Relaxed structures: Cc Cu2SnS3(010) on Cc Cu2GeSe3(010)

1 cell of Cu2SnS3(010) on 1 of Cu2GeSe3(010), with [100] along [100]; the film is strained by +2.9% and +2.0% in the plane and −1.9% along its normal. The learned potential PET-MAD placed the film on the substrate, for up to three pairs of terminations. DFT then relaxed up to 6 Å on each side of the interface, with the rest of the substrate held and the rest of the film rigid, and the same atoms of each slab alone.

The interface (32 Cu, 8 Ge, 24 S, 24 Se and 8 Sn atoms), relaxed in r2SCAN+rVV10:
96
Lattice="6.7544 0 0 2.2289 6.4211 0 0 0 57.6" pbc="T T F"
Se 4.342 0.842 6.563
Se 2.066 3.983 6.657
Ge 4.053 3.005 7.328
Cu 8.474 6.187 7.455
Cu 3.401 0.118 8.657
Cu 7.79 3.293 8.734
Se 1.08 0.874 8.802
Se 5.524 4.112 8.766
Ge 6.646 0.155 10.703
Se 4.372 0.816 10.742
Cu 4.47 3.204 10.729
Se 2.186 4.075 10.727
Cu 3.364 0 12.74
Se 1.094 0.86 12.732
Se 5.472 4.036 12.73
Ge 7.739 3.352 12.756
Cu 6.667 0.034 14.646
Se 4.432 0.865 14.686
Cu 4.404 3.244 14.714
Se 2.169 4.075 14.674
Ge 3.247 0.141 16.603
Se 0.981 0.826 16.63
Cu 7.855 3.211 16.62
Se 5.585 4.07 16.628
Cu 6.741 0 18.631
Se 4.471 0.86 18.623
Ge 4.362 3.352 18.648
Se 2.095 4.036 18.622
Cu 3.29 0.034 20.538
Se 1.054 0.865 20.578
Cu 7.782 3.244 20.605
Se 5.546 4.075 20.565
Ge 6.624 0.141 22.495
Se 4.358 0.826 22.521
Cu 4.478 3.211 22.512
Se 2.208 4.07 22.52
Cu 3.373 0.024 24.544
Se 1.093 0.863 24.514
Ge 7.744 3.356 24.546
Se 5.49 4.062 24.479
Cu 6.682 0.04 26.444
Cu 4.381 3.255 26.42
Se 4.449 0.886 26.484
Se 2.161 4.085 26.466
Se 5.611 4.089 28.307
Ge 3.25 0.133 28.382
Se 0.987 0.83 28.43
Cu 1.134 3.228 28.468
S 4.39 0.723 30.337
Sn 4.277 3.293 30.423
S 1.984 4.08 30.363
Cu 8.804 6.365 30.395
S 1.05 0.878 32.084
Cu 7.644 3.173 32.161
Cu 5.408 6.375 32.191
S 5.533 4.077 32.319
Sn 6.529 0.076 33.959
S 4.232 0.862 34.022
S 2.16 3.96 33.97
Cu 4.355 3.168 34.084
S 5.351 4.079 35.942
Cu 5.491 6.389 35.908
S 1.046 0.752 36.01
Sn 7.65 3.289 36.034
S 4.426 0.878 37.682
Cu 4.294 3.189 37.777
Cu 8.785 6.399 37.825
S 2.163 4.088 37.92
Sn 3.159 0.079 39.568
S 5.538 3.963 39.592
S 0.859 0.868 39.66
Cu 7.753 3.179 39.694
Cu 8.868 6.389 41.534
S 4.424 0.752 41.636
S 1.973 4.079 41.568
Sn 4.273 3.289 41.66
S 1.048 0.878 43.308
Cu 7.671 3.189 43.403
S 5.54 4.088 43.546
Cu 5.408 6.399 43.452
Sn 6.536 0.079 45.194
S 2.161 3.963 45.218
S 4.236 0.868 45.286
Cu 4.376 3.179 45.32
S 1.055 0.774 47.242
S 5.368 4.093 47.164
Sn 7.662 3.313 47.292
Cu 5.507 6.407 47.254
S 4.511 0.96 48.953
Cu 6.616 0.005 49.132
Cu 4.4 3.295 49.111
S 2.212 4.113 49.156
Sn 5.162 6.179 50.304
Cu 7.419 2.99 50.371
S 0.924 0.855 50.988
S 5.508 3.938 51.037

The strained slab of Cc Cu2SnS3(010) alone (16 Cu, 24 S and 8 Sn atoms), relaxed in r2SCAN+rVV10:
48
Lattice="6.7544 0 0 2.2289 6.4211 0 0 0 34.56" pbc="T T F"
S 4.41 0.702 6.857
S 2.029 4.062 6.908
Cu 8.552 6.193 7.504
Sn 4.025 2.939 7.603
S 1.098 0.899 8.739
Cu 7.713 3.205 8.747
Cu 3.266 0.083 8.753
S 5.615 4.163 8.927
Sn 6.544 0.099 10.607
Cu 4.412 3.205 10.645
S 4.249 0.883 10.719
S 2.169 3.991 10.656
S 5.351 4.079 12.608
Cu 5.491 6.389 12.573
S 1.046 0.752 12.676
Sn 7.65 3.289 12.7
S 4.426 0.878 14.347
Cu 4.294 3.189 14.442
Cu 8.785 6.399 14.491
S 2.163 4.088 14.586
Sn 3.159 0.079 16.234
S 0.859 0.868 16.326
S 5.538 3.963 16.258
Cu 7.753 3.179 16.359
S 1.973 4.079 18.234
Cu 8.868 6.389 18.2
S 4.424 0.752 18.302
Sn 4.273 3.289 18.326
S 1.048 0.878 19.974
Cu 7.671 3.189 20.069
Cu 5.408 6.399 20.117
S 5.54 4.088 20.212
Sn 6.536 0.079 21.86
S 2.161 3.963 21.884
S 4.236 0.868 21.952
Cu 4.376 3.179 21.985
S 5.368 4.093 23.829
S 1.055 0.774 23.907
Cu 5.507 6.407 23.92
Sn 7.662 3.313 23.957
S 4.511 0.96 25.619
Cu 6.616 0.005 25.798
Cu 4.4 3.295 25.777
S 2.212 4.113 25.822
Cu 7.419 2.99 27.036
Sn 5.162 6.179 26.97
S 0.924 0.855 27.654
S 5.508 3.938 27.703

The interface (32 Cu, 8 Ge, 24 S, 24 Se and 8 Sn atoms), relaxed in r2SCAN+rVV10:
96
Lattice="6.7544 0 0 2.2289 6.4211 0 0 0 60.48" pbc="T T F"
Se 4.342 0.842 6.912
Se 2.066 3.983 7.006
Ge 4.053 3.005 7.676
Cu 8.474 6.187 7.804
Cu 3.401 0.118 9.005
Cu 7.79 3.293 9.083
Se 5.524 4.112 9.114
Se 1.08 0.874 9.151
Ge 6.646 0.155 11.051
Se 4.372 0.816 11.091
Cu 4.47 3.204 11.077
Se 2.186 4.075 11.076
Cu 3.364 0 13.089
Se 1.094 0.86 13.081
Ge 7.739 3.352 13.105
Se 5.472 4.036 13.079
Cu 6.667 0.034 14.995
Se 4.432 0.865 15.035
Se 2.169 4.075 15.023
Cu 4.404 3.244 15.062
Ge 3.247 0.141 16.952
Se 0.981 0.826 16.978
Cu 7.855 3.211 16.969
Se 5.585 4.07 16.977
Cu 6.741 0 18.98
Se 4.471 0.86 18.972
Ge 4.362 3.352 18.997
Se 2.095 4.036 18.971
Cu 3.29 0.034 20.887
Se 1.054 0.865 20.926
Se 5.546 4.075 20.914
Cu 7.782 3.244 20.954
Ge 6.624 0.141 22.844
Se 4.358 0.826 22.87
Cu 4.478 3.211 22.86
Se 2.208 4.07 22.868
Se 1.086 0.858 24.856
Ge 7.748 3.362 24.89
Se 5.473 4.025 24.871
Cu 5.58 6.407 24.866
Cu 6.597 0.018 26.747
Se 4.391 0.897 26.806
Se 2.225 4.075 26.789
Cu 4.527 3.284 26.948
Cu 7.351 3.186 28.222
Se 0.965 0.877 28.68
Ge 5.454 6.42 28.665
Se 5.373 4.085 29.015
S 4.306 0.957 30.519
Cu 6.475 0.653 30.638
Sn 5.308 6.402 32.438
S 5.435 3.882 32.495
S 0.747 0.787 32.585
Cu 7.383 2.941 33.108
S 4.298 0.714 34.519
S 1.91 4.093 34.486
Cu 8.716 6.399 34.476
Sn 4.199 3.256 34.551
S 0.965 0.853 36.221
Cu 7.575 3.156 36.307
Cu 5.312 6.365 36.356
S 5.444 4.055 36.451
Sn 6.44 0.045 38.099
S 2.065 3.93 38.123
S 4.14 0.835 38.191
Cu 4.28 3.145 38.224
S 5.255 4.045 40.099
Cu 5.395 6.356 40.065
S 0.95 0.719 40.167
Sn 7.554 3.255 40.191
S 4.33 0.844 41.839
Cu 4.198 3.156 41.934
Cu 8.689 6.365 41.982
S 2.067 4.055 42.077
Sn 3.062 0.045 43.725
S 5.442 3.93 43.749
S 0.763 0.835 43.817
Cu 7.657 3.145 43.851
S 1.877 4.045 45.725
Cu 8.772 6.356 45.691
S 4.328 0.719 45.793
Sn 4.177 3.255 45.817
S 0.952 0.844 47.465
Cu 7.575 3.156 47.56
Cu 5.312 6.365 47.609
S 5.444 4.055 47.703
Sn 6.452 0.041 49.364
S 4.186 0.914 49.398
S 2.024 3.919 49.396
Cu 4.223 3.22 49.471
Cu 5.091 6.264 50.795
S 5.398 4.094 51.263
S 0.89 0.651 51.439
Sn 7.664 3.158 51.559
Cu 3.828 3.645 52.605
S 1.968 3.639 53.589

The strained slab of Cc Cu2SnS3(010) alone (16 Cu, 24 S and 8 Sn atoms), relaxed in r2SCAN+rVV10:
48
Lattice="6.7544 0 0 2.2289 6.4211 0 0 0 38.4" pbc="T T F"
S 4.256 0.467 7.561
Cu 6.1 0.477 8.575
Sn 5.444 6.388 9.596
S 5.425 3.875 9.726
S 0.948 0.897 9.891
Cu 7.403 3.058 10.384
Cu 6.514 0.062 11.686
S 4.305 0.724 11.76
Sn 4.206 3.265 11.786
S 1.946 4.165 11.765
S 0.981 0.881 13.475
Cu 7.584 3.173 13.544
Cu 5.321 6.383 13.592
S 5.454 4.072 13.687
Sn 6.449 0.063 15.335
S 4.149 0.852 15.427
S 2.074 3.947 15.359
Cu 4.289 3.162 15.46
S 5.264 4.062 17.335
Cu 5.404 6.373 17.301
S 0.96 0.736 17.403
Sn 7.563 3.273 17.427
S 4.339 0.862 19.075
Cu 4.207 3.173 19.17
Cu 8.698 6.383 19.218
S 2.076 4.072 19.313
Sn 3.072 0.063 20.961
S 5.451 3.947 20.985
S 0.772 0.852 21.053
Cu 7.667 3.162 21.087
Cu 8.781 6.373 22.927
S 4.337 0.736 23.029
S 1.887 4.062 22.962
Sn 4.186 3.273 23.053
S 0.962 0.862 24.701
Cu 7.584 3.173 24.796
Cu 5.321 6.383 24.845
S 5.454 4.072 24.939
Sn 6.461 0.058 26.6
S 4.195 0.932 26.634
S 2.034 3.936 26.632
Cu 4.232 3.237 26.707
Cu 5.101 6.281 28.031
S 5.408 4.111 28.499
S 0.899 0.668 28.675
Sn 7.673 3.176 28.795
Cu 3.837 3.662 29.841
S 1.977 3.656 30.825
